Relaxed surfaces of Mg2HgZn2Se5 (I-4m2)

Miller indices refer to the conventional cell with roughly a = 4.2 Å, c = 29.9 Å. A slab's termination, or an adsorbate's site, needn't be the most stable one. Unless it was free, the lattice is the bulk crystal's, which may come from another functional.

A (001) slab (1 Hg, 2 Mg, 5 Se and 2 Zn atoms), relaxed in r2SCAN+rVV10 with the first 4 atoms held:
10
Lattice="4.1241 0 0 0 4.1241 0 0 0 27.4116" pbc="T T F"
Mg 0 0 11.366
Se 0 2.062 12.877
Mg 2.062 2.062 14.388
Se 2.062 0 15.899
Se 0 2.062 7.201
Zn 2.062 2.062 8.469
Se 2.062 0 9.892
Zn 0 0 17.247
Se 0 2.062 18.618
Hg 2.062 2.062 20.368
